Relaxed structures: Fm-3m CeO2(111) on P63/mmc MoS2(0001)

3 cells of CeO2(111) on 4 of MoS2(0001), with [11-2] along [11-20]; the film is strained by −4.4% and −4.4% in the plane and +5.7% along its normal. The learned potential PET-MAD placed the film on the substrate, for up to three pairs of terminations. DFT then relaxed up to 6 Å on each side of the interface, with the rest of the substrate held and the rest of the film rigid, and the same atoms of each slab alone.

The interface (18 Ce, 16 Mo, 36 O and 32 S atoms), relaxed in r2SCAN+rVV10:
102
Lattice="6.3495 0 0 -3.1748 5.4989 0 0 0 56" pbc="T T F"
S 1.586 0.918 6.73
S 4.761 0.918 6.73
S -0.001 3.667 6.73
S 3.174 3.667 6.73
Mo -0.002 1.833 8.285
Mo 3.173 1.833 8.285
Mo -1.59 4.583 8.285
Mo 1.585 4.583 8.285
S 1.585 0.918 9.841
S 4.76 0.918 9.841
S -0.002 3.668 9.841
S 3.173 3.668 9.841
S 0 1.833 12.891
S 3.175 1.833 12.891
S -1.587 4.582 12.891
S 1.587 4.582 12.891
Mo 1.587 0.916 14.446
Mo 4.762 0.916 14.446
Mo 0 3.666 14.446
Mo 3.175 3.666 14.446
S 0 1.833 16.002
S 3.175 1.833 16.002
S -1.587 4.582 16.002
S 1.587 4.582 16.002
S 1.587 0.916 19.092
S 4.762 0.916 19.092
S 0 3.666 19.092
S 3.175 3.666 19.092
Mo 0 1.833 20.647
Mo 3.175 1.833 20.647
Mo -1.587 4.582 20.647
Mo 1.587 4.582 20.647
S 1.587 0.916 22.203
S 4.762 0.916 22.203
S 0 3.666 22.203
S 3.175 3.666 22.203
S -0.002 1.807 25.236
S 3.182 1.809 25.235
S -1.594 4.566 25.235
S 1.58 4.551 25.234
Mo 1.59 0.9 26.791
Mo 4.766 0.885 26.788
Mo -0.013 3.639 26.788
Mo 3.173 3.643 26.789
S 3.195 1.809 28.341
S 1.569 4.539 28.332
S -1.598 4.578 28.347
S 0 1.807 28.35
O 2.089 1.56 31.185
O -1.059 3.38 31.18
O 2.12 5.245 31.191
Ce 4.226 1.563 32.025
Ce 1.047 3.391 32.029
Ce -2.125 5.229 32.022
O -0.009 1.564 32.881
O 3.166 3.393 32.866
O -0.008 5.226 32.866
O 4.222 1.56 34.456
O 1.051 3.396 34.457
O -2.124 5.225 34.456
Ce -0.009 1.56 35.305
Ce 3.166 3.394 35.305
Ce -0.009 5.227 35.305
O 2.107 1.56 36.15
O -1.067 3.393 36.15
O 2.108 5.227 36.15
O -0.009 1.56 37.766
O 3.166 3.393 37.766
O -0.009 5.226 37.766
Ce 2.107 1.56 38.61
Ce -1.067 3.393 38.61
Ce 2.107 5.226 38.61
O 4.223 1.56 39.454
O 1.048 3.393 39.454
O -2.127 5.226 39.454
O 2.108 1.56 41.075
O -1.067 3.393 41.075
O 2.108 5.226 41.075
Ce 4.224 1.56 41.92
Ce 1.049 3.393 41.92
Ce -2.126 5.226 41.92
O -0.01 1.56 42.763
O 3.165 3.393 42.763
O -0.01 5.226 42.763
O 4.223 1.559 44.37
O 1.048 3.392 44.37
O -2.127 5.225 44.37
Ce -0.011 1.56 45.208
Ce 3.164 3.393 45.208
Ce -0.011 5.226 45.208
O 2.105 1.559 46.062
O -1.07 3.392 46.062
O 2.105 5.225 46.062
O -0.01 1.559 47.664
O 3.165 3.392 47.664
O -0.01 5.225 47.664
Ce 2.107 1.559 48.513
Ce -1.068 3.392 48.513
Ce 2.107 5.225 48.513
O 4.223 1.561 49.369
O 1.048 3.394 49.369
O -2.127 5.227 49.369

The strained slab of Fm-3m CeO2(111) alone (18 Ce and 36 O atoms), relaxed in r2SCAN+rVV10:
54
Lattice="6.3495 0 0 -3.1748 5.4989 0 0 0 32" pbc="T T F"
O 2.105 1.557 6.894
O -1.07 3.39 6.894
O 2.105 5.223 6.894
Ce 4.222 1.557 7.75
Ce 1.047 3.39 7.75
Ce -2.128 5.223 7.75
O -0.012 1.557 8.6
O 3.164 3.39 8.6
O -0.011 5.223 8.6
O 4.222 1.558 10.192
O 1.047 3.391 10.192
O -2.128 5.224 10.191
Ce -0.012 1.558 11.039
Ce 3.163 3.391 11.039
Ce -0.012 5.224 11.039
O 2.105 1.558 11.887
O -1.07 3.391 11.887
O 2.105 5.224 11.887
O -0.012 1.559 13.499
O 3.163 3.392 13.499
O -0.012 5.225 13.499
Ce 2.104 1.559 14.344
Ce -1.07 3.392 14.344
Ce 2.104 5.225 14.344
O 4.22 1.559 15.188
O 1.045 3.392 15.188
O -2.13 5.225 15.188
O 2.105 1.559 16.809
O -1.07 3.392 16.809
O 2.104 5.225 16.809
Ce 4.221 1.559 17.653
Ce 1.046 3.392 17.653
Ce -2.129 5.225 17.653
O -0.013 1.559 18.497
O 3.162 3.392 18.497
O -0.013 5.225 18.497
O 4.22 1.558 20.104
O 1.045 3.391 20.104
O -2.13 5.224 20.104
Ce -0.014 1.56 20.941
Ce 3.16 3.393 20.941
Ce -0.014 5.225 20.941
O 2.102 1.558 21.796
O -1.073 3.391 21.796
O 2.102 5.224 21.796
O -0.013 1.558 23.398
O 3.162 3.392 23.398
O -0.013 5.224 23.398
Ce 2.104 1.559 24.247
Ce -1.071 3.392 24.247
Ce 2.104 5.224 24.247
O 4.219 1.56 25.103
O 1.045 3.393 25.103
O -2.13 5.226 25.103
